Relaxed surfaces of Y2GeO5 (C2/c)

Miller indices refer to the conventional cell with roughly a = 14.9 Å, b = 6.8 Å, c = 10.5 Å, beta = 121.9°. A slab's termination, or an adsorbate's site, needn't be the most stable one. Unless it was free, the lattice is the bulk crystal's, which may come from another functional.

A (10-1) slab (12 Ge, 60 O and 24 Y atoms), relaxed in r2SCAN+rVV10:
96
Lattice="6.7783 0 0 0 12.8534 0 0 0 30.1197" pbc="T T F"
O 6.339 5.207 7.6
O 3.829 11.634 7.6
O 5.174 2.407 7.714
O 4.993 8.834 7.714
Y 5.184 0.338 8.289
Y 4.983 6.765 8.289
Ge 5.949 3.752 8.468
Ge 4.218 10.179 8.468
O 2.904 6.337 8.593
O 0.486 12.764 8.593
O 0.569 3.231 9.419
Y 2.549 4.326 9.398
O 2.82 9.658 9.419
Y 0.84 10.753 9.398
O 4.795 4.473 9.648
O 5.373 10.899 9.648
O 2.929 2.108 10.002
O 0.46 8.535 10.002
Y 0.91 1.171 10.358
Y 2.479 7.597 10.358
O 5.435 0.907 10.493
O 4.732 7.334 10.493
O 2.63 5.412 11.236
O 0.759 11.839 11.236
Ge 4.032 1.658 11.274
Ge 6.135 8.084 11.274
Y 5.011 5.145 11.795
Y 5.157 11.572 11.795
O 3.428 0.209 12.037
O 6.74 6.636 12.037
O 4.402 2.969 12.327
O 5.765 9.396 12.327
O 1.036 1.483 12.642
O 2.354 7.91 12.642
O 0.03 4.228 12.945
O 3.36 10.655 12.945
Y 1.722 5.744 13.222
Y 1.667 12.171 13.222
Ge 0.636 2.782 13.716
O 4.009 5.407 13.725
Ge 2.753 9.209 13.716
O 6.159 11.833 13.725
Y 4.239 3.241 14.553
O 1.991 3.495 14.602
Y 5.928 9.668 14.553
O 1.398 9.922 14.602
O 6.278 2.297 14.946
O 3.89 8.724 14.946
O 3.89 1.093 15.174
O 6.278 7.52 15.174
O 1.991 6.322 15.518
O 1.398 12.749 15.518
Y 5.928 0.149 15.567
Y 4.239 6.576 15.567
Ge 2.753 0.609 16.404
O 4.009 4.411 16.394
Ge 0.636 7.035 16.404
O 6.159 10.837 16.394
Y 1.722 4.073 16.898
Y 1.667 10.5 16.898
O 0.03 5.589 17.175
O 3.36 12.016 17.175
O 2.354 1.907 17.478
O 1.036 8.334 17.478
O 5.765 0.421 17.793
O 4.402 6.848 17.793
O 6.74 3.181 18.083
O 3.428 9.608 18.083
Y 5.011 4.672 18.325
Y 5.157 11.099 18.325
Ge 6.135 1.733 18.845
Ge 4.032 8.16 18.845
O 2.63 4.405 18.884
O 0.759 10.832 18.884
O 4.732 2.483 19.626
O 5.435 8.91 19.626
Y 2.479 2.22 19.762
Y 0.91 8.647 19.762
O 0.46 1.282 20.118
O 2.929 7.709 20.118
O 4.795 5.344 20.472
O 5.373 11.771 20.472
O 2.82 0.159 20.701
Y 2.549 5.491 20.722
O 0.569 6.586 20.701
Y 0.84 11.917 20.722
O 2.904 3.48 21.527
O 0.486 9.906 21.527
Ge 5.949 6.065 21.652
Ge 4.218 12.492 21.652
Y 4.983 3.053 21.831
Y 5.184 9.479 21.831
O 4.993 0.983 22.406
O 5.174 7.41 22.406
O 6.339 4.61 22.52
O 3.829 11.037 22.52

A (20-1) slab (8 Ge, 40 O and 16 Y atoms), relaxed in r2SCAN+rVV10:
64
Lattice="6.7783 0 0 3.3891 9.0158 0 0 0 30.2657" pbc="T T F"
O 6.555 1.131 8.045
O 3.761 6.203 8.747
Ge 6.182 2.29 9.245
O 7.266 3.713 9.166
Y 8.453 5.64 9.158
O 8.461 7.897 9.172
Y 3.803 8.393 9.279
O 2.519 0.255 9.613
O 4.601 2.849 9.83
O 6.615 6.46 10.165
Ge 7.104 8.162 10.236
Y 2.264 2.386 10.341
Y 4.82 5.184 10.324
O 6.871 1.474 10.704
O 2.63 4.613 10.781
O 4.223 7.286 11.272
O 7.729 8.735 11.751
O 2.843 2.298 12.365
Y 5.207 1.737 12.465
O 4.896 4.335 12.539
Ge 4.129 7.713 12.941
Y 2.644 4.52 13.022
O 7.46 5.636 13.07
O 6.726 0.216 13.344
O 6.953 2.908 13.454
Ge 6.271 4.508 13.651
O 3.146 6.553 13.812
Y 7.892 7.734 13.799
O 5.586 7.926 13.911
Y 1.848 1.415 14.169
O 4.174 0.948 14.321
O 2.39 3.506 15.014
O 5.779 4.975 15.252
O 7.563 7.533 15.945
Y 5.237 7.066 16.097
O 2.197 0.555 16.355
Y 4.502 0.747 16.466
O 6.535 1.928 16.453
Ge 2.882 3.973 16.615
O 3.564 5.573 16.812
O 3.336 8.265 16.922
O 4.071 2.845 17.196
Y 6.033 3.961 17.243
Ge 0.74 0.768 17.325
O 8.286 4.146 17.727
Y 8.596 6.744 17.8
O 6.233 6.183 17.9
O 7.729 8.761 18.514
O 0.834 1.195 18.994
O 6.02 3.868 19.485
O 3.482 7.007 19.562
Y 1.43 3.297 19.942
Y 5.653 6.095 19.925
Ge 3.715 0.319 20.03
O 3.226 2.021 20.101
O 7.99 5.632 20.436
O 5.908 8.226 20.653
Y 0.413 0.088 20.986
Ge 2.793 6.191 21.021
O 5.072 0.584 21.094
Y 5.064 2.841 21.108
O 3.877 4.768 21.099
O 7.15 2.278 21.519
O 3.166 7.35 22.22

A (110) slab (8 Ge, 40 O and 16 Y atoms), relaxed in r2SCAN+rVV10:
64
Lattice="8.1703 0 0 -3.1595 9.0988 0 0 0 26.3215" pbc="T T F"
O 7.341 0.145 7.476
O 1.564 4.48 7.922
O 2.009 1.492 8.009
O -1.53 7.422 8.036
O 6.208 3.881 8.235
Ge 5.005 7.985 8.266
Y -0.305 5.298 8.625
Y -0.004 8.933 8.664
Ge 1.861 3.021 8.798
O 4.086 6.59 8.767
Y 6.719 1.843 8.852
O 5.046 0.495 9.511
O 0.319 2.989 9.747
O 0.735 7.001 9.677
Y 4.868 4.664 9.778
O 3.24 3.137 9.894
O 4.726 8.899 10.037
Y 2.706 7.569 10.276
O -1.327 5.38 10.641
O 2.442 0.117 10.763
O 5.86 2.773 10.851
Ge 0.798 0.11 11.399
Y 4.123 1.648 11.416
O 3.689 5.857 11.419
Y -0.491 3.519 11.776
Y -0.311 6.905 11.85
O 1.63 8.229 12.143
O 1.047 5.132 12.172
O 0.401 1.52 12.292
Ge 2.728 4.942 12.543
O -2.222 7.925 12.572
O 3.201 3.277 12.726
O 4.705 1.368 13.595
O -1.202 5.819 13.75
Ge 2.018 8.802 13.778
O -0.666 3.125 14.03
O 3.699 8.612 14.149
O 3.116 5.515 14.179
Y 0.227 1.127 14.545
Y 5.057 6.839 14.472
Y 3.783 2.997 14.906
Ge -1.063 4.535 14.922
O 1.057 7.887 14.902
O 2.045 1.872 15.47
O 5.463 4.528 15.559
O -2.097 8.364 15.68
Y 2.04 6.175 16.045
O 0.02 4.845 16.285
O 4.665 1.509 16.428
Y -0.122 9.08 16.543
O 7.586 1.656 16.574
O 4.011 6.743 16.644
O 2.86 4.15 16.811
Ge 6.045 1.624 17.523
Y 1.186 2.802 17.47
O 0.66 7.154 17.554
Y 4.75 4.811 17.658
Y 5.051 8.446 17.696
O 1.698 0.765 18.086
Ge -0.259 5.759 18.055
O 5.896 3.153 18.313
O -1.894 6.322 18.286
O 6.341 0.165 18.399
O 0.564 4.5 18.845

A (11-1) slab (8 Ge, 40 O and 16 Y atoms), relaxed in r2SCAN+rVV10 with the first 24 atoms held:
64
Lattice="8.1703 0 0 -0.3479 9.6255 0 0 0 26.3651" pbc="T T F"
O 2.789 8.49 11.096
Y 3.67 6.348 11.318
Y 7.886 1.497 11.404
O 5.484 7.561 11.59
Ge 4.812 3.449 11.933
O 3.896 1.979 12.162
O 6.503 3.195 12.191
O 0.422 5.896 12.158
Y 4.465 9.527 12.242
Y 7.303 7.644 12.825
O 4.001 4.675 12.886
O 6.833 0.164 13.072
O 0.724 1.997 13.293
Y -0.093 4.142 13.54
O 3.209 7.111 13.479
Y 2.745 2.259 14.124
O 3.662 0.182 14.203
O 6.788 5.89 14.207
O 0.707 8.592 14.174
Ge 2.397 8.337 14.432
O 1.726 4.226 14.775
Y 7.842 0.663 14.961
Y 3.54 5.438 15.047
O 4.42 3.296 15.269
O 3.431 4.47 7.753
O 5.821 9.343 7.912
Y 2.787 6.526 8.047
O 1.462 8.179 8.536
O 6.61 2.652 8.564
Y 5.494 4.492 8.576
Ge 5.676 1.172 8.725
O 4.019 1.661 8.653
O 4.604 6.65 9.075
Y 2.567 3.003 9.349
O 7.26 5.759 9.481
Y 6.337 7.992 9.524
O 2.005 5.642 9.856
O 1.527 1.114 10.032
Ge 1.458 9.008 10.061
O 6.023 0.565 10.41
O 4.361 4.112 10.368
Ge 0.41 5.241 10.52
O 0.691 3.525 10.705
O -0.088 8.596 10.894
O 7.298 3.19 15.471
O 6.519 8.261 15.66
Ge 6.8 6.545 15.845
O 1.534 1.596 15.955
O 2.849 7.674 15.997
O 6.03 1.047 16.333
Ge 5.752 2.778 16.304
O 5.204 6.144 16.509
Y 0.873 3.794 16.841
O -0.05 6.027 16.885
Y 4.643 8.783 17.016
O 2.606 5.137 17.29
Ge 1.881 0.989 17.64
O 3.539 0.5 17.712
O 5.748 3.608 17.829
Y 1.716 7.294 17.79
O 0.6 9.134 17.801
Y 4.422 5.261 18.318
O 1.388 2.443 18.453
O 3.779 7.316 18.612
